Relaxed structures: amorphous SiO2/HfO2 with an oxide layer of 50% La and 50% V

Each slab has the added oxide between SiO2 below and HfO2 above. Learned potentials melted, quenched and relaxed it. DFT then relaxed only its middle, for up to 12 steps.

A slab (Hf24La4O112Si24V4), relaxed in r2SCAN:
168
Lattice="10.5 0 0 0 10.5 0 0 0 30" pbc="T T F"
O 6.755 5.609 5.502
O 3.919 6.022 5.493
O 9.316 6.219 5.51
O 10.026 8.776 5.509
O 8.464 3.611 5.677
O 1.366 6.71 5.675
O 8.96 0.891 5.891
Si 8.218 5.173 6.076
Si 10.4 7.28 6.077
O 2.693 2.35 6.189
O 5.055 3.831 6.244
Si 5.292 5.45 6.176
O 0.951 0.298 6.357
Si 9.948 10.167 6.359
Si 2.692 6.386 6.527
Si 8.991 2.382 6.596
O 4.995 1.237 6.884
Si 4.161 2.634 6.861
O 0.071 2.704 6.868
Si 1.38 1.749 6.955
O 3.12 7.67 7.421
O 5.401 6.365 7.543
O 5.299 9.043 7.495
O 2.547 5.173 7.62
O 8.339 5.241 7.695
O 10.437 7.407 7.708
O 8.08 2.36 7.95
O 9.418 9.768 7.857
Si 5.199 0.071 8.01
Si 4.609 7.704 8.078
O 3.86 3.095 8.383
O 1.715 1.569 8.518
O 6.625 0.3 8.718
Si 9.597 8.398 8.707
Si 3.162 4.442 8.948
O 3.906 0.121 8.988
O 8.208 7.57 8.976
Si 8.342 5.941 9.136
Si 7.645 1.47 9.236
Si 2.617 0.829 9.671
O 4.545 7.682 9.726
O 4.381 5.137 9.764
O 9.717 5.762 9.942
O 9.051 1.127 9.974
O 1.978 4.375 10.035
O 7.149 5.236 9.967
O 10.237 8.647 10.145
O 6.705 2.16 10.393
O 1.72 10.215 10.446
Si 4.428 6.419 10.745
O 3.105 1.833 10.838
O 9.456 3.423 10.892
Si 0.482 9.558 11.249
Si 9.708 4.926 11.318
Si 9.71 1.799 11.368
Si 2.098 4.924 11.564
Si 6.896 5.225 11.554
O 3.058 6.27 11.644
O 5.715 6.339 11.775
O 0.75 2.147 11.897
O 9.97 0.116 11.973
Si 6.801 2.304 12.001
O 0.6 5.248 12.041
O 8.389 5.528 12.23
Si 2.338 2.179 12.251
O 6.406 3.868 12.268
O 8.372 1.953 12.411
O 2.711 3.782 12.531
O 0.971 8.57 12.46
O 6.058 1.336 13.044
O 2.865 1.303 13.469
V 0.111 8.073 13.945
O 8.92 8.405 13.883
La 8.268 0.227 14.003
O 0.238 6.458 14.14
La 4.574 1.112 14.949
O 9.533 2.335 14.895
La 7.856 6.351 14.978
O 5.319 5.198 15.287
O 0.934 8.623 15.347
La 2.528 6.425 15.431
O 6.628 0.017 15.537
O 9.871 10.494 15.893
O 6.553 7.741 15.977
O 3.685 3.003 16.067
O 3.436 8.228 16.18
V 10.005 1.663 16.297
O 0.986 4.966 16.314
O 6.288 3.01 16.508
V 4.945 4.185 16.538
O 9.407 7.346 16.512
O 8.513 4.806 16.698
O 1.135 1.981 16.821
Hf 6.481 9.297 17.08
O 3.554 5.166 17.247
O 4.563 10.165 17.219
Hf 10.39 8.98 17.265
O 8.677 1.924 17.436
Hf 2.11 3.656 17.414
Si 3.334 9.14 17.48
Hf 10.087 5.809 17.619
O 1.346 7.086 17.796
O 8.35 9.619 17.762
O 1.892 9.845 17.816
Hf 7.587 3.637 18.001
O 5.704 4.369 18.433
O 0.426 4.062 18.52
O 10.344 0.18 18.754
O 6.363 0.532 18.948
O 3.565 8.272 18.88
O 6.663 7.769 18.989
O 9.958 7.695 19.077
O 3.039 3.27 19.178
Hf 8.45 0.525 19.277
O 8.691 5.274 19.269
O 3.605 0.619 19.587
Hf 1.516 0.481 19.724
Hf 1.672 7.274 19.741
O 8.389 2.624 19.765
Hf 4.456 4.258 20.058
O 3.399 6.066 20.109
Hf 4.982 7.484 20.096
V 5.14 0.623 20.197
Hf 9.964 3.882 20.197
Hf 8.322 7.579 20.151
O 8.324 9.455 20.522
O 0.702 2.182 20.582
O 5.495 2.314 20.625
O 0.656 5.75 20.619
O 1.347 9.197 20.576
O 5.961 5.806 20.684
O 5.479 9.398 20.709
O 4.626 0.546 22.247
O 9.876 0.551 22.245
O 4.63 4.047 22.248
O 9.879 4.052 22.247
O 9.883 7.544 22.248
O 4.631 7.552 22.25
O 1.901 0.545 22.441
O 7.15 0.547 22.444
O 1.904 4.047 22.443
O 7.154 4.048 22.442
O 1.909 7.546 22.442
O 7.157 7.545 22.443
Hf 0.787 2.297 22.728
Hf 6.036 2.297 22.731
Hf 0.789 5.797 22.732
Hf 6.04 5.796 22.732
Hf 0.789 9.294 22.728
Hf 6.037 9.295 22.732
Hf 3.372 0.545 23.83
Hf 8.621 0.547 23.829
Hf 3.372 4.044 23.831
Hf 8.624 4.047 23.831
Hf 3.375 7.545 23.833
Hf 8.626 7.545 23.832
O 4.663 2.296 24.2
O 9.914 2.299 24.197
O 4.666 5.794 24.201
O 9.917 5.796 24.203
O 4.666 9.297 24.205
O 9.916 9.298 24.196
O 2.223 2.294 24.258
O 7.473 2.298 24.259
O 2.225 5.796 24.261
O 7.476 5.796 24.261
O 2.224 9.294 24.257
O 7.475 9.295 24.258

A slab (Hf24La4O112Si24V4), relaxed in r2SCAN:
168
Lattice="10.5 0 0 0 10.5 0 0 0 30" pbc="T T F"
O 10.116 6.56 5.448
O 10.09 9.16 5.378
O 9.346 1.275 5.463
O 9.196 4.045 5.594
O 2.081 8.043 5.688
Si 0.441 7.893 5.96
O 7.469 5.895 6.128
Si 9.087 5.543 6.239
Si 9.2 10.285 6.154
O 4.703 9.292 6.278
O 7.614 9.796 6.25
O 5.853 1.203 6.444
Si 9.341 2.633 6.383
O 4.55 5.86 6.435
Si 3.198 8.731 6.76
Si 6.062 10.117 6.79
O 5.995 3.833 6.905
Si 6.083 5.442 6.902
O 0.166 2.857 7.285
Si 6.465 2.39 7.388
O 8.076 2.392 7.363
O 2.293 9.936 7.354
Si 3.392 6.002 7.636
O 0.282 7.858 7.601
O 10.027 10.475 7.559
O 1.754 5.787 7.703
O 9.614 5.577 7.816
O 3.493 7.612 7.913
O 6.267 6.156 8.345
Si 1.002 10.329 8.254
Si 0.398 6.431 8.412
O 6.15 9.936 8.406
O 3.85 4.76 8.606
O 1.461 1.271 8.835
Si 0.568 2.601 8.827
O 6.029 2.026 8.905
O 1.461 3.813 9.454
Si 6.261 0.561 9.582
O 0.843 9.412 9.589
O 9.734 2.397 9.741
Si 2.987 4.16 9.884
Si 6.685 6.199 9.911
O 0.296 6.524 10
O 8.244 5.775 10.176
O 7.745 0.597 10.254
O 5.02 0.243 10.522
O 3.57 2.834 10.629
O 6.511 7.656 10.613
Si 9.022 1.43 10.845
O 5.752 5.216 10.799
Si 9.478 6.519 10.931
O 3.157 5.299 11.075
Si 0.94 9.947 11.12
O 2.337 0.28 11.203
O 8.967 8.025 11.326
O 10.161 0.425 11.411
Si 3.876 10.481 11.618
Si 4.572 5.271 11.9
Si 7.43 8.052 11.915
O 8.464 2.351 12.056
O 0.934 8.782 12.225
O 3.982 9.019 12.201
Si 3.6 2.657 12.26
O 9.845 5.773 12.35
O 4.15 1.207 12.707
O 4.711 3.807 12.719
O 6.825 9.216 12.772
O 2.234 3.039 13.005
O 7.514 6.721 12.964
O 4.706 6.246 13.16
Si 8.7 5.763 13.531
Si 8.587 2.708 13.628
O 8.05 4.302 13.808
La 4.999 8.459 13.992
O 10.113 2.591 14.104
La 0.466 8.285 14.241
O 7.546 1.9 14.549
O 2.649 9.179 14.66
Hf 1.435 2.947 14.807
O 9.459 6.328 14.868
La 5.442 4.717 14.958
O 8.612 8.977 14.962
O 1.836 1.121 15.456
O 3.153 4.188 15.522
O 7.001 6.57 15.613
O 4.663 10.464 15.735
V 2.952 10.329 15.867
O 0.51 4.216 16.077
V 7.89 7.938 16.053
O 4.386 6.652 16.167
O 1.282 6.849 16.161
La 6.934 0.909 16.398
O 6.562 8.869 16.737
O 5.706 3.009 16.755
Hf 10.186 5.775 16.84
Hf 2.686 5.584 16.896
O 2.53 9.39 17.213
O 8.714 2.455 17.33
O 9.107 7.723 17.316
O 3.413 1.865 17.421
Hf 5.016 7.867 17.749
V 4.555 2.81 18.033
O 8.689 5.04 18.298
O 1.081 5.319 18.325
O 3.961 4.452 18.434
O 3.297 6.957 18.398
O 7.99 10.433 18.518
V 9.021 3.279 18.701
O 0.662 10.14 18.884
O 5.893 6.726 19.024
O 4.28 9.344 19.006
Hf 9.375 8.988 19.076
O 5.461 1.715 19.158
Hf 2.201 8.647 19.187
O 10.448 2.579 19.406
O 0.404 7.644 19.374
O 7.816 2.803 19.816
O 2.728 1.835 20.042
O 8.25 7.718 20.059
Hf 4.205 0.473 20.239
Hf 4.104 5.815 20.16
Hf 7.675 5.888 20.165
Hf 7.58 0.827 20.251
Hf 0.963 1.067 20.259
Hf 0.897 5.881 20.28
O 2.576 7.21 20.637
O 9.512 5.054 20.741
O 9.356 10.336 20.731
O 2.499 4.699 20.756
O 5.925 4.95 20.783
O 2.418 9.953 20.775
O 6.042 10.242 20.824
O 0.721 0.796 22.403
O 4.232 0.791 22.408
O 7.732 0.796 22.405
O 0.716 6.044 22.401
O 4.232 6.041 22.402
O 7.72 6.046 22.404
O 0.721 3.52 22.594
O 4.224 3.515 22.592
O 7.722 3.519 22.596
O 0.727 8.771 22.59
O 4.229 8.768 22.595
O 7.728 8.769 22.601
Hf 2.473 4.634 22.882
Hf 5.973 4.638 22.886
Hf 9.471 4.639 22.884
Hf 2.478 9.887 22.887
Hf 5.98 9.886 22.89
Hf 9.477 9.891 22.887
Hf 0.722 2.054 23.986
Hf 4.225 2.053 23.987
Hf 7.724 2.053 23.987
Hf 0.724 7.304 23.981
Hf 4.226 7.3 23.984
Hf 7.726 7.301 23.988
O 2.474 6.011 24.346
O 2.475 0.762 24.354
O 5.981 0.763 24.358
O 9.477 0.762 24.361
O 2.474 3.203 24.412
O 5.97 3.204 24.416
O 9.472 3.205 24.414
O 5.975 6.011 24.36
O 9.471 6.012 24.356
O 2.475 8.451 24.412
O 5.975 8.453 24.417
O 9.48 8.454 24.414

A slab (Hf24La4O112Si24V4), relaxed in r2SCAN:
168
Lattice="10.5 0 0 0 10.5 0 0 0 30" pbc="T T F"
O 8.869 8.301 5.442
O 10.175 5.834 5.564
O 0.759 0.532 5.7
O 0.396 3.266 5.745
O 6.502 7.397 5.689
O 6.655 10.052 5.692
O 6.299 2.237 5.829
O 8.28 4 5.844
O 0.887 8.255 6.004
Si 10.03 7.358 6.13
Si 7.415 8.677 6.087
Si 9.808 4.388 6.238
O 5.803 4.938 6.242
Si 6.811 3.659 6.435
Si 0.844 1.93 6.55
Si 6.358 0.833 6.673
Si 0.954 9.727 6.685
Si 6.037 6.415 6.885
O 2.39 1.992 7.113
O 4.859 0.7 7.39
O 2.43 9.941 7.353
O 4.779 7.23 7.527
O 7.738 0.859 7.572
O 10.222 1.77 7.75
O 9.678 7.114 7.693
O 7.6 8.695 7.729
O 10.159 9.803 7.707
Si 3.263 0.778 7.824
O 9.866 4.404 7.853
O 6.827 3.411 8.032
O 7.197 6.24 8.043
Si 9.21 0.554 8.219
Si 8.287 7.394 8.462
O 2.878 5.903 8.594
O 4.265 3.652 8.851
Si 3.914 7.117 8.87
Si 5.826 3.391 9.299
Si 0.04 4.226 9.314
O 3.089 0.933 9.404
O 1.636 3.879 9.358
O 2.916 8.28 9.426
Si 3.081 4.55 9.475
O 8.982 0.358 9.818
O 5.037 6.902 10.015
O 8.575 7.579 10.014
O 5.878 2.019 10.116
O 10.264 5.591 10.112
O 9.967 3.059 10.273
O 6.259 4.576 10.315
Si 9.785 6.909 10.863
Si 2.175 8.335 10.87
Si 2.75 0.782 10.964
O 3.719 4.922 10.969
Si 5.226 5.626 10.985
O 0.642 7.782 11.023
O 1.987 9.884 11.295
Si 8.64 0.248 11.438
O 1.647 1.879 11.434
Si 5.723 1.425 11.63
Si 0.14 2.497 11.648
O 7.039 0.47 11.732
O 4.191 0.77 11.708
O 3.053 7.56 11.962
O 9.538 1.439 12.173
O 9.139 9.424 12.167
O 6.023 6.152 12.298
O 9.109 6.585 12.313
O 0.287 3.679 12.748
O 5.627 2.491 12.837
V 7.582 6.109 13.144
V 3.737 7.915 13.6
O 4.926 8.969 13.563
O 7.82 4.615 13.71
La 0.074 8.686 13.765
O 2.668 3.705 13.905
Si 1.166 4.282 13.991
O 0.96 5.91 14.139
Hf 4.285 2.636 14.347
O 4.267 6.477 14.369
O 7.524 7.137 14.514
O 2.404 8.65 14.456
O 3.668 1.143 15.377
O 0.402 3.856 15.398
O 7.133 1.463 15.471
O 5.206 3.863 15.527
La 8.65 3.247 15.675
O 9.671 7.594 15.694
O 0.295 9.956 15.701
Hf 4.512 5.588 16.142
O 8.816 5.453 16.209
Hf 0.508 5.961 16.163
Si 7.999 6.88 16.15
O 2.475 5.627 16.489
O 6.003 9.642 16.49
La 2.764 9.909 16.451
O 6.361 6.486 16.635
V 6.911 0.535 16.851
O 3.955 7.674 17.079
O 8.011 8.068 17.322
Hf 9.992 9.051 17.283
O 1.082 7.599 17.395
O 8.478 0.208 17.599
Hf 5.86 8.162 17.897
O 6.079 1.431 18.041
O 8.818 3.384 18.13
O 4.23 5.023 18.132
O 0.546 5.106 18.212
O 1.03 10.165 18.27
Hf 2.754 6.642 18.374
O 8.369 5.845 18.706
O 4.606 9.789 18.771
V 9.619 4.691 19.043
O 4.609 7.052 19.397
O 9.815 8.449 19.535
Hf 4.742 1.379 19.725
O 2.949 2.42 19.664
La 8.274 1.635 19.776
O 6.677 8.382 19.761
O 5.718 3.122 19.919
O 2.453 8.099 19.906
Hf 4.92 4.906 19.983
O 10.264 3.274 20.142
Hf 0.959 9.542 20.089
Hf 8.267 7.197 20.166
Hf 4.347 8.775 20.463
Hf 1.636 3.384 20.645
O 2.877 5.109 20.588
O 3.09 0.007 20.714
O 10.106 0.441 20.702
O 6.29 0.507 20.691
O 9.798 5.721 20.659
O 6.576 5.78 20.712
O 1.216 1.882 22.278
O 4.719 1.877 22.277
O 8.224 1.881 22.282
O 1.219 7.133 22.29
O 4.721 7.128 22.287
O 8.227 7.13 22.286
O 1.222 4.605 22.486
O 4.719 4.601 22.476
O 8.224 4.604 22.481
O 1.223 9.852 22.478
O 4.724 9.85 22.472
O 8.227 9.853 22.476
Hf 2.974 0.467 22.758
Hf 6.475 0.468 22.761
Hf 9.975 0.472 22.764
Hf 2.972 5.719 22.773
Hf 6.471 5.718 22.767
Hf 9.973 5.721 22.774
Hf 1.221 3.13 23.868
Hf 4.72 3.13 23.863
Hf 8.222 3.132 23.868
Hf 1.224 8.386 23.873
Hf 4.725 8.384 23.868
Hf 8.226 8.384 23.868
O 2.969 1.836 24.229
O 6.471 1.837 24.234
O 9.971 1.839 24.238
O 2.974 7.091 24.244
O 6.476 7.088 24.238
O 9.973 7.091 24.248
O 2.973 4.278 24.301
O 6.468 4.278 24.291
O 9.971 4.281 24.3
O 2.977 9.533 24.291
O 6.475 9.53 24.289
O 9.975 9.535 24.296

A slab (Hf24La4O112Si24V4), relaxed in r2SCAN:
168
Lattice="10.5 0 0 0 10.5 0 0 0 29" pbc="T T F"
O 4.819 0.511 5.034
O 2.461 5.691 5.198
O 5.513 8.206 5.186
O 7.657 6.452 5.339
O 1.726 8.403 5.301
O 7.354 10.024 5.302
O 10.147 10.12 5.274
O 2.208 0.648 5.362
O 3.628 3.132 5.388
O 5.112 5.533 5.375
O 10.402 6.494 5.568
Si 5.764 9.775 5.63
Si 3.611 1.467 5.711
Si 3.704 4.766 5.801
Si 6.106 6.777 5.778
Si 1.471 6.856 5.836
Si 1.202 9.896 5.781
Si 8.765 9.824 6.119
Si 8.962 6.721 6.31
O 8.879 8.307 6.715
O 5.441 9.821 7.237
O 8.666 0.412 7.309
O 3.866 1.414 7.311
O 3.632 4.993 7.421
O 1.766 6.825 7.445
O 6.324 6.992 7.384
O 1.096 9.805 7.385
O 8.414 3.063 7.456
O 8.94 5.704 7.59
Si 5.03 0.634 8.128
Si 7.987 1.631 8.105
O 6.371 1.542 8.178
Si 3.048 6.274 8.266
Si 8.961 4.293 8.386
O 4.09 7.516 8.464
O 1.224 1.51 8.661
O 0.04 3.918 8.747
Si 5.673 7.514 8.784
Si 1.091 10.403 8.871
O 5.944 8.964 9.495
Si 0.909 2.802 9.624
O 4.546 0.59 9.67
O 8.363 1.479 9.671
O 8.061 4.303 9.698
O 2.552 5.877 9.726
O 10.213 10.168 9.704
O 2.187 9.631 9.792
O 6.178 6.595 10.01
O 2.29 3.261 10.269
Si 9.53 0.851 10.572
Si 5.252 9.939 10.577
O 0.042 2.085 10.875
O 5.77 3.68 10.99
Si 7.293 4.142 11.103
Si 2.334 6.081 11.297
O 6.463 0.036 11.445
Si 2.475 9.249 11.358
Si 6.765 6.944 11.52
O 7.819 8.229 11.535
O 4.093 9.447 11.559
O 2.273 7.666 11.668
La 3.864 2.945 11.757
O 0.903 5.462 11.771
O 7.546 5.576 11.845
O 9.016 0.137 11.964
O 8.037 3.101 12.139
O 3.464 5.298 12.164
Si 7.668 9.715 12.154
O 1.688 10.199 12.381
O 5.648 7.26 12.608
Si 0.762 4.855 13.262
O 1.496 3.339 13.382
O 9.711 4.602 13.53
Si 8.463 3.605 13.611
O 7.317 9.654 13.744
O 5.292 1.054 13.87
La 0.651 0.686 14.118
La 4.363 6.302 14.146
O 7.251 4.475 14.307
O 1.495 5.691 14.428
O 8.887 2.299 14.518
V 5.922 10.3 14.649
O 3.794 4.121 15.004
O 4.652 9.136 15.044
O 2.448 1.788 15.133
V 2.25 3.444 15.091
O 1.997 9.589 15.47
V 7.43 5.124 15.978
O 8.955 5.699 15.954
O 3.094 7.196 16.023
O 6.683 0.323 16.122
O 6.245 6.421 16.06
O 9.995 0.321 16.332
O 1.048 3.774 16.293
V 3.277 8.827 16.265
Hf 8.375 1.667 16.387
O 7.093 3.366 16.504
La 0.758 6.471 16.762
O 4.616 8.881 17.66
O 9.538 2.469 17.802
O 2.162 8.873 17.829
O 4.728 1.645 17.97
O 4.911 5.102 18.046
O 7.395 5.258 18.025
Hf 0.637 10.27 18.003
O 2.176 5.078 18.072
O 7.154 8.699 18.11
O 7.269 1.518 18.203
O 1.715 1.603 18.164
Hf 6.11 6.874 18.182
O 10.076 8.421 18.218
Hf 5.893 3.34 18.34
Hf 0.787 3.528 18.429
O 10.15 5.333 18.418
Hf 5.928 10.426 18.373
O 9.786 0.101 19.449
Hf 3.297 1.618 19.528
Hf 3.456 5.229 19.545
Hf 8.602 8.793 19.51
Hf 8.702 1.778 19.642
Hf 8.652 5.032 19.614
O 4.715 7.058 19.605
Hf 3.305 8.643 19.576
O 4.51 3.353 19.817
O 4.545 10.376 19.806
O 7.639 6.917 19.947
O 2.061 3.407 20.041
O 7.268 3.444 19.955
O 2.003 10.318 19.999
O 9.877 3.388 20.053
O 2.194 6.963 20.065
O 7.297 10.393 20.053
O 3.242 1.665 21.686
O 8.495 1.666 21.704
O 3.238 5.164 21.685
O 8.49 5.169 21.703
O 3.244 8.678 21.687
O 8.499 8.675 21.704
O 0.713 1.665 21.89
O 5.969 1.668 21.896
O 0.71 5.165 21.887
O 5.965 5.169 21.89
O 0.716 8.667 21.892
O 5.97 8.67 21.895
Hf 1.826 3.416 22.17
Hf 7.08 3.418 22.186
Hf 1.825 6.916 22.168
Hf 7.079 6.919 22.187
Hf 1.83 10.418 22.172
Hf 7.084 10.419 22.189
Hf 4.489 1.667 23.277
Hf 9.747 1.663 23.287
Hf 4.488 5.167 23.274
Hf 9.744 5.164 23.286
Hf 4.492 8.671 23.275
Hf 9.749 8.666 23.287
O 3.195 3.419 23.643
O 3.196 6.92 23.637
O 3.199 10.422 23.648
O 0.392 3.414 23.704
O 5.635 3.42 23.704
O 8.449 3.417 23.66
O 0.392 6.912 23.702
O 5.635 6.918 23.705
O 8.45 6.918 23.66
O 0.396 10.415 23.707
O 5.639 10.418 23.709
O 8.453 10.418 23.665

A slab (Hf24La4O112Si24V4), relaxed in r2SCAN:
168
Lattice="10.5 0 0 0 10.5 0 0 0 30" pbc="T T F"
O 3.032 5.545 5.389
O 1.016 7.548 5.423
O 3.666 2.724 5.466
O 10.329 9.98 5.614
O 8.821 7.913 5.69
O 6.169 8.656 5.814
O 4.324 0.111 5.85
O 1.853 0.997 5.997
O 9.912 2.078 6.11
O 6.963 6.157 6.054
Si 2.386 6.914 6.071
O 3.54 8.05 6.051
Si 10.304 8.427 6.092
Si 3.625 4.202 6.155
Si 3.38 1.358 6.317
Si 0.332 0.782 6.433
Si 7.364 7.682 6.357
Si 4.714 9.126 6.395
O 7.902 3.769 6.542
O 5.187 4.408 6.523
O 10.488 4.592 6.834
Si 6.7 4.818 6.9
Si 9.413 3.357 6.978
O 2.556 3.998 7.379
O 1.871 6.428 7.555
O 10.494 8.426 7.723
Si 1.29 4.928 7.79
O 3.558 1.579 7.924
O 0.295 0.471 8.036
O 7.48 7.823 7.957
O 4.841 9.188 7.996
O 9.469 2.91 8.538
O 6.757 5.049 8.511
Si 10.331 9.633 8.812
O 4.723 3.605 9.138
Si 3.983 2.191 9.318
O 0.91 4.484 9.3
O 8.756 9.514 9.343
Si 8.245 7.928 9.395
Si 4.856 9.873 9.486
O 4.979 0.979 9.733
Si 6.031 4.29 9.742
O 9.656 7.138 9.775
Si 10.345 3.357 9.868
O 3.486 9.268 10.09
O 0.63 9.263 10.175
O 2.861 2.402 10.433
O 0.22 1.905 10.485
O 7.181 7.322 10.462
O 6.099 9.537 10.498
O 6.833 3.169 10.622
O 5.512 5.352 10.81
O 1.934 7.164 10.808
Si 0.344 7.755 10.787
O 9.692 4.029 11.215
Si 3.152 8.179 11.238
Si 6.018 6.741 11.419
O 4.592 7.508 11.622
Si 3.062 2.631 12.038
Si 6.284 10.056 12.032
O 6.962 1.077 12.104
Si 6.289 2.615 12.072
La 9.497 1.804 12.248
O 4.704 2.704 12.237
O 10.32 7.461 12.255
O 2.605 9.018 12.523
O 2.247 3.862 12.61
O 2.62 1.219 12.748
O 4.858 10.285 12.733
O 7.239 9.005 12.795
La 0.43 5.299 12.934
O 6.721 6.379 12.851
Si 3.302 10.328 13.163
O 7.026 3.403 13.272
O 10.47 10.312 13.417
V 7.774 7.684 14.022
O 9.988 3.264 14.1
O 8.87 6.345 14.34
Hf 6.573 4.971 14.472
O 3.738 7.513 14.727
O 3.249 10.2 14.793
O 4.774 4.76 14.98
O 8.637 9.065 15.004
V 10 10.107 14.961
O 6.668 7.27 15.105
O 1.137 1.552 15.379
Si 10.303 2.45 15.446
O 0.878 5.599 15.401
O 5.709 9.643 15.434
O 9.196 1.161 15.504
V 4.315 8.747 15.691
La 3.076 5.634 16.098
O 0.656 9.459 16.084
O 7.585 4.886 16.182
Hf 9.528 5.638 16.341
Hf 2.374 0.498 16.513
O 6.893 2.442 16.714
O 10.303 3.398 16.744
La 7.165 0.347 16.856
O 4.997 7.453 17.009
O 9.628 7.41 17.081
O 3.318 9.175 17.082
O 3.302 2.07 17.248
Hf 7.174 3.777 18.116
Hf 0.067 8.808 18.097
O 5.227 4.758 18.232
O 1.454 10.459 18.222
O 8.992 4.926 18.258
O 9.008 10.078 18.332
O 2.028 4.518 18.402
O 5.387 9.937 18.438
V 4.807 8.226 18.518
Hf 3.846 3.265 18.75
Hf 10.378 3.593 18.864
O 8.579 2.442 19.012
O 5.707 2.326 19.062
O 1.011 7.424 19.148
O 3.682 7.123 19.336
O 6.159 7.595 19.353
O 0.396 1.923 19.886
Hf 9.051 0.714 20.01
Hf 5.458 5.801 20.046
Hf 1.914 5.918 19.976
Hf 1.894 0.526 20.091
Hf 5.272 0.668 20.068
O 3.404 1.9 20.102
O 6.946 4.621 20.325
O 0.345 4.726 20.45
O 7.172 0.005 20.461
O 3.702 4.716 20.472
O 0.138 9.898 20.479
O 3.637 9.889 20.482
O 1.902 0.669 22.149
O 5.409 0.67 22.144
O 1.898 5.916 22.149
O 5.407 5.915 22.145
O 8.904 5.915 22.149
O 8.912 0.665 22.153
O 1.902 3.391 22.338
O 5.405 3.394 22.338
O 8.903 3.387 22.338
O 1.906 8.644 22.34
O 5.41 8.646 22.329
O 8.912 8.64 22.34
Hf 0.152 4.51 22.631
Hf 3.653 4.512 22.631
Hf 7.156 4.512 22.632
Hf 0.159 9.764 22.638
Hf 3.659 9.763 22.627
Hf 7.163 9.763 22.627
Hf 1.904 1.927 23.73
Hf 5.406 1.928 23.727
Hf 8.905 1.927 23.733
Hf 1.903 7.178 23.73
Hf 5.406 7.18 23.722
Hf 8.905 7.176 23.731
O 0.16 0.638 24.11
O 3.661 0.639 24.095
O 7.157 0.64 24.096
O 0.153 5.886 24.101
O 3.654 5.891 24.095
O 7.157 5.89 24.101
O 0.153 3.079 24.158
O 3.654 3.08 24.158
O 7.154 3.081 24.162
O 0.156 8.328 24.166
O 3.66 8.33 24.152
O 7.154 8.331 24.153
